Relaxed structures: I-42d CuGaSe2(110) on R-3m NaTmS2(10-14)

3 cells of CuGaSe2(110) on 4 of NaTmS2(10-14), with [1-10] along [1-210]; the film is strained by −1.5% and −4.0% in the plane and +2.7% along its normal. The learned potential PET-MAD placed the film on the substrate, for up to three pairs of terminations. DFT then relaxed up to 6 Å on each side of the interface, with the rest of the substrate held and the rest of the film rigid, and the same atoms of each slab alone.

The interface (36 Cu, 36 Ga, 28 Na, 56 S, 72 Se and 28 Tm atoms), relaxed in r2SCAN+rVV10:
256
Lattice="-7.792 0 0 -3.896 -15.8918 0 0 0 56" pbc="T T F"
S -9.737 -9.449 6.84
S -5.841 -9.449 6.84
S -5.841 -1.503 6.84
S -1.945 -1.503 6.84
Na -7.789 -11.514 6.97
Na -3.893 -11.514 6.97
Na -7.789 -3.568 6.97
Na -3.893 -3.568 6.97
Tm -7.791 -15.616 7.138
Tm -3.895 -15.616 7.138
S -9.739 -13.684 7.051
S -5.843 -13.684 7.051
Tm -7.791 -7.67 7.138
Tm -3.895 -7.67 7.138
S -5.843 -5.738 7.051
S -1.947 -5.738 7.051
S -7.792 -15.461 9.787
S -3.896 -15.461 9.787
Tm -9.741 -13.531 9.785
Tm -5.844 -13.531 9.785
Na -9.741 -9.603 9.779
Na -5.845 -9.603 9.779
S -7.792 -7.515 9.787
S -3.896 -7.515 9.787
Tm -5.844 -5.585 9.785
Tm -1.948 -5.585 9.785
Na -5.845 -1.657 9.779
Na -1.949 -1.657 9.779
S -7.793 -11.655 9.878
S -3.897 -11.655 9.878
S -7.793 -3.709 9.878
S -3.897 -3.709 9.878
Na -7.792 -15.587 12.637
Na -3.896 -15.587 12.637
S -9.74 -13.479 12.554
S -5.844 -13.479 12.554
Tm -7.792 -11.614 12.637
Tm -3.896 -11.614 12.637
Na -7.792 -7.641 12.637
Na -3.896 -7.641 12.637
S -5.844 -5.533 12.554
S -1.948 -5.533 12.554
Tm -7.792 -3.668 12.637
Tm -3.896 -3.668 12.637
S -9.74 -9.749 12.721
S -5.844 -9.749 12.721
S -5.844 -1.803 12.721
S -1.948 -1.803 12.721
S -7.792 -11.569 15.335
S -3.896 -11.569 15.335
S -7.792 -3.623 15.335
S -3.896 -3.623 15.335
Na -9.74 -13.677 15.418
Na -5.844 -13.677 15.418
Tm -9.74 -9.704 15.418
Tm -5.844 -9.704 15.418
Na -5.844 -5.731 15.418
Na -1.948 -5.731 15.418
Tm -5.844 -1.758 15.418
Tm -1.948 -1.758 15.418
S -7.792 -15.785 15.502
S -3.896 -15.785 15.502
S -7.792 -7.839 15.502
S -3.896 -7.839 15.502
S -9.74 -9.659 18.116
S -5.844 -9.659 18.116
S -5.844 -1.713 18.116
S -1.948 -1.713 18.116
Tm -7.792 -15.739 18.2
Tm -3.896 -15.739 18.2
Na -7.792 -11.767 18.2
Na -3.896 -11.767 18.2
Tm -7.792 -7.793 18.2
Tm -3.896 -7.793 18.2
Na -7.792 -3.821 18.2
Na -3.896 -3.821 18.2
S -9.74 -13.874 18.283
S -5.844 -13.874 18.283
S -5.844 -5.928 18.283
S -1.948 -5.928 18.283
S -7.785 -7.741 20.842
Na -9.739 -9.812 20.886
S -3.898 -7.742 20.851
Tm -5.836 -5.881 20.941
S -7.796 -15.676 20.976
S -3.891 -15.672 20.966
Tm -9.734 -13.799 21.032
Na -5.843 -9.792 20.969
Tm -1.95 -5.875 20.951
Na -1.951 -1.955 20.951
Tm -5.85 -13.789 21.088
S -7.797 -11.954 21.149
S -7.794 -3.986 21.08
S -3.888 -3.995 21.082
Na -5.836 -1.96 21.069
S -3.893 -11.958 21.162
S -1.927 -5.938 23.538
S -9.757 -9.893 23.569
S -5.852 -5.997 23.552
Na -7.849 -7.876 23.684
Na -7.764 -0.246 23.743
S -5.855 -13.582 23.831
Na -3.83 -7.847 23.767
Tm -7.74 -4.167 23.767
Tm -3.934 -4.178 23.806
Na -3.887 -0.275 23.79
Tm -7.807 -11.688 23.893
Tm -3.889 -11.724 23.864
S -5.83 -9.783 23.88
S -9.732 -13.601 24.012
S -5.838 -2.334 24.094
S -1.938 -2.416 24.411
Cu -9.668 -9.818 25.799
Cu -5.789 -14.24 26.057
Cu -5.78 -3.424 26.148
Ga -5.957 -9.567 26.294
Se -3.988 -15.735 26.422
Se -3.936 -4.976 26.446
Se -7.743 -15.597 26.492
Ga -9.846 -14.489 26.464
Se -7.757 -4.868 26.495
Ga -2.026 -3.579 26.488
Se -7.816 -10.94 26.608
Se -3.883 -10.723 26.584
Se -5.792 -7.826 28.1
Se -9.712 -7.894 28.191
Ga -7.787 -6.472 28.343
Cu -3.821 -6.471 28.348
Se -5.838 -13.196 28.432
Se -5.851 -2.396 28.395
Cu -7.759 -1.009 28.444
Se -9.696 -13.144 28.502
Se -1.899 -2.365 28.538
Ga -3.886 -1.053 28.48
Ga -3.888 -11.879 28.696
Cu -7.744 -11.87 28.792
Cu -5.806 -8.937 30.25
Ga -9.726 -9.002 30.362
Se -7.776 -5.19 30.412
Se -3.873 -5.194 30.39
Ga -5.821 -3.77 30.397
Cu -1.933 -3.819 30.444
Se -7.805 -15.729 30.538
Se -3.861 -15.726 30.494
Cu -9.726 -14.399 30.498
Ga -5.839 -14.411 30.481
Se -3.916 -10.361 30.528
Se -7.729 -10.332 30.514
Se -9.737 -13.093 32.462
Se -5.809 -13.089 32.482
Ga -7.774 -11.729 32.476
Cu -3.876 -11.718 32.483
Se -5.841 -7.796 32.462
Se -1.913 -7.792 32.482
Cu -7.772 -6.421 32.483
Ga -3.878 -6.432 32.476
Se -5.809 -2.494 32.482
Se -1.945 -2.499 32.462
Ga -7.774 -1.134 32.476
Cu -3.876 -1.124 32.483
Se -7.756 -15.736 34.498
Se -3.891 -15.743 34.519
Ga -9.722 -14.378 34.504
Cu -5.821 -14.367 34.5
Se -7.787 -10.446 34.519
Se -3.86 -10.439 34.498
Cu -9.717 -9.07 34.5
Ga -5.826 -9.081 34.504
Se -7.756 -5.142 34.498
Se -3.891 -5.149 34.519
Cu -5.821 -3.772 34.5
Ga -1.93 -3.783 34.504
Se -9.705 -13.089 36.543
Se -5.841 -13.093 36.523
Cu -7.772 -11.718 36.544
Ga -3.878 -11.729 36.537
Se -5.809 -7.792 36.543
Se -1.945 -7.796 36.523
Ga -7.774 -6.432 36.537
Cu -3.876 -6.421 36.544
Se -5.841 -2.499 36.523
Se -1.913 -2.494 36.543
Cu -7.772 -1.124 36.544
Ga -3.878 -1.134 36.537
Se -7.787 -15.743 38.581
Se -3.86 -15.736 38.559
Cu -9.717 -14.367 38.561
Ga -5.826 -14.378 38.565
Se -7.756 -10.439 38.559
Se -3.891 -10.446 38.581
Ga -9.722 -9.081 38.565
Cu -5.821 -9.07 38.561
Se -7.787 -5.149 38.581
Se -3.86 -5.142 38.559
Ga -5.826 -3.783 38.565
Cu -1.925 -3.772 38.561
Se -9.737 -13.093 40.584
Se -5.809 -13.089 40.604
Ga -7.774 -11.729 40.598
Cu -3.876 -11.718 40.606
Se -5.841 -7.796 40.584
Se -1.913 -7.792 40.604
Cu -7.772 -6.421 40.606
Ga -3.878 -6.432 40.598
Se -5.809 -2.494 40.604
Se -1.945 -2.499 40.584
Ga -7.774 -1.134 40.598
Cu -3.876 -1.124 40.606
Se -7.756 -15.736 42.62
Se -3.891 -15.743 42.642
Ga -9.722 -14.378 42.626
Cu -5.821 -14.367 42.622
Se -7.787 -10.446 42.642
Se -3.86 -10.439 42.62
Cu -9.717 -9.07 42.622
Ga -5.826 -9.081 42.626
Se -7.756 -5.142 42.62
Se -3.891 -5.149 42.642
Cu -5.821 -3.772 42.622
Ga -1.93 -3.783 42.626
Se -5.83 -13.125 44.647
Cu -7.764 -11.739 44.645
Ga -3.893 -11.727 44.647
Se -1.934 -7.827 44.647
Ga -7.789 -6.43 44.647
Cu -3.868 -6.441 44.645
Se -5.83 -2.53 44.647
Cu -7.764 -1.144 44.645
Ga -3.893 -1.132 44.647
Se -9.718 -13.095 44.695
Se -5.822 -7.797 44.695
Se -1.926 -2.5 44.695
Se -11.548 -15.734 46.645
Se -7.826 -15.689 46.639
Se -7.652 -10.437 46.645
Se -3.93 -10.392 46.639
Se -7.826 -5.095 46.639
Se -3.756 -5.14 46.645
Ga -5.768 -14.45 46.688
Ga -9.664 -9.153 46.688
Ga -5.768 -3.856 46.688
Cu -9.692 -14.106 46.929
Cu -5.796 -8.809 46.929
Cu -1.9 -3.511 46.929
Cu -3.8 -12.187 48.111
Cu -7.696 -6.89 48.111
Cu -3.799 -1.593 48.111
Ga -7.914 -12.248 48.171
Ga -4.019 -6.95 48.171
Ga -7.914 -1.653 48.171
Se -5.831 -13.244 48.755
Se -9.727 -7.947 48.755
Se -5.831 -2.65 48.755
Se -9.771 -13.182 49.132
Se -5.875 -7.885 49.132
Se -1.979 -2.588 49.132

The strained slab of I-42d CuGaSe2(110) alone (36 Cu, 36 Ga and 72 Se atoms), relaxed in r2SCAN+rVV10:
144
Lattice="-7.792 0 0 -3.896 -15.8918 0 0 0 38.4" pbc="T T F"
Se -3.93 -15.825 7.613
Se -7.825 -10.529 7.613
Se -3.931 -5.231 7.614
Se -7.778 -15.882 7.991
Se -3.881 -10.585 7.991
Se -7.779 -5.288 7.99
Ga -9.865 -14.898 8.59
Cu -5.742 -14.842 8.635
Ga -5.968 -9.601 8.59
Cu -9.637 -9.546 8.636
Ga -2.074 -4.304 8.59
Cu -5.744 -4.247 8.634
Cu -7.744 -11.472 9.802
Cu -3.847 -6.176 9.801
Cu -7.744 -0.877 9.801
Se -9.596 -13.083 10.113
Se -5.887 -13.048 10.111
Ga -3.827 -11.8 10.059
Se -5.7 -7.786 10.112
Se -1.991 -7.751 10.11
Ga -7.723 -6.502 10.058
Se -5.887 -2.454 10.11
Se -1.804 -2.489 10.112
Ga -3.827 -1.205 10.058
Se -3.877 -15.754 12.047
Se -7.773 -10.456 12.047
Se -3.876 -5.159 12.047
Se -7.788 -15.785 12.106
Cu -9.715 -14.4 12.108
Ga -5.85 -14.388 12.108
Se -3.892 -10.488 12.106
Ga -9.746 -9.091 12.108
Cu -5.819 -9.102 12.107
Se -7.788 -5.19 12.106
Ga -5.85 -3.793 12.108
Cu -1.923 -3.805 12.107
Se -9.735 -13.102 14.111
Se -5.807 -13.098 14.13
Ga -7.772 -11.738 14.125
Cu -3.874 -11.727 14.132
Se -9.703 -7.801 14.13
Se -5.838 -7.805 14.111
Cu -7.77 -6.43 14.132
Ga -3.876 -6.441 14.125
Se -5.807 -2.504 14.13
Se -1.942 -2.508 14.111
Ga -7.772 -1.143 14.125
Cu -3.874 -1.133 14.132
Se -7.754 -15.745 16.146
Cu -5.819 -14.376 16.149
Se -3.858 -10.448 16.146
Cu -9.715 -9.079 16.149
Se -7.754 -5.151 16.146
Cu -5.819 -3.781 16.149
Se -3.889 -15.752 16.168
Ga -9.72 -14.387 16.153
Se -7.785 -10.455 16.168
Ga -5.824 -9.09 16.153
Se -3.889 -5.158 16.168
Ga -1.928 -3.792 16.153
Se -9.703 -13.098 18.192
Se -5.838 -13.102 18.172
Cu -7.77 -11.727 18.194
Ga -3.876 -11.738 18.186
Se -5.807 -7.801 18.192
Se -1.942 -7.805 18.172
Ga -7.772 -6.441 18.186
Cu -3.874 -6.43 18.194
Se -5.838 -2.508 18.172
Se -1.911 -2.504 18.192
Cu -7.77 -1.133 18.194
Ga -3.876 -1.143 18.186
Se -7.785 -15.752 20.23
Se -11.65 -15.745 20.208
Cu -9.715 -14.376 20.21
Ga -5.824 -14.387 20.214
Se -3.889 -10.455 20.23
Se -7.754 -10.448 20.208
Ga -9.72 -9.09 20.214
Cu -5.819 -9.079 20.21
Se -7.785 -5.158 20.23
Se -3.858 -5.151 20.208
Ga -5.824 -3.792 20.214
Cu -1.923 -3.781 20.21
Se -9.735 -13.102 22.233
Ga -7.772 -11.738 22.247
Se -5.838 -7.805 22.233
Ga -3.876 -6.441 22.247
Se -1.942 -2.508 22.233
Ga -7.772 -1.143 22.247
Se -5.807 -13.098 22.253
Cu -3.874 -11.727 22.255
Se -9.703 -7.801 22.253
Cu -7.77 -6.43 22.255
Se -5.807 -2.504 22.253
Cu -3.874 -1.133 22.255
Se -3.889 -15.752 24.291
Se -7.754 -15.745 24.269
Ga -9.72 -14.387 24.276
Cu -5.819 -14.376 24.271
Se -7.785 -10.455 24.291
Se -3.858 -10.448 24.269
Cu -9.715 -9.079 24.271
Ga -5.824 -9.09 24.276
Se -7.754 -5.151 24.269
Se -3.889 -5.158 24.291
Cu -5.819 -3.781 24.271
Ga -1.928 -3.792 24.276
Se -9.716 -13.104 26.344
Se -5.828 -13.134 26.296
Cu -7.762 -11.748 26.294
Ga -3.891 -11.736 26.296
Se -5.82 -7.806 26.344
Se -1.932 -7.836 26.296
Cu -3.866 -6.45 26.294
Ga -7.787 -6.439 26.296
Se -5.828 -2.539 26.296
Se -1.924 -2.509 26.344
Cu -7.762 -1.153 26.294
Ga -3.891 -1.141 26.296
Se -11.546 -15.743 28.294
Se -7.823 -15.699 28.288
Ga -5.765 -14.459 28.337
Se -7.65 -10.446 28.294
Se -3.928 -10.401 28.288
Ga -9.661 -9.162 28.337
Se -7.823 -5.104 28.288
Se -3.754 -5.149 28.294
Ga -5.765 -3.865 28.337
Cu -9.69 -14.115 28.578
Cu -5.794 -8.818 28.578
Cu -1.898 -3.52 28.578
Ga -7.912 -12.257 29.82
Cu -3.797 -12.196 29.76
Ga -4.016 -6.96 29.82
Cu -7.693 -6.899 29.76
Ga -7.912 -1.662 29.82
Cu -3.797 -1.602 29.76
Se -5.829 -13.253 30.404
Se -9.725 -7.956 30.404
Se -5.829 -2.659 30.404
Se -9.769 -13.192 30.781
Se -5.873 -7.894 30.781
Se -1.977 -2.597 30.781
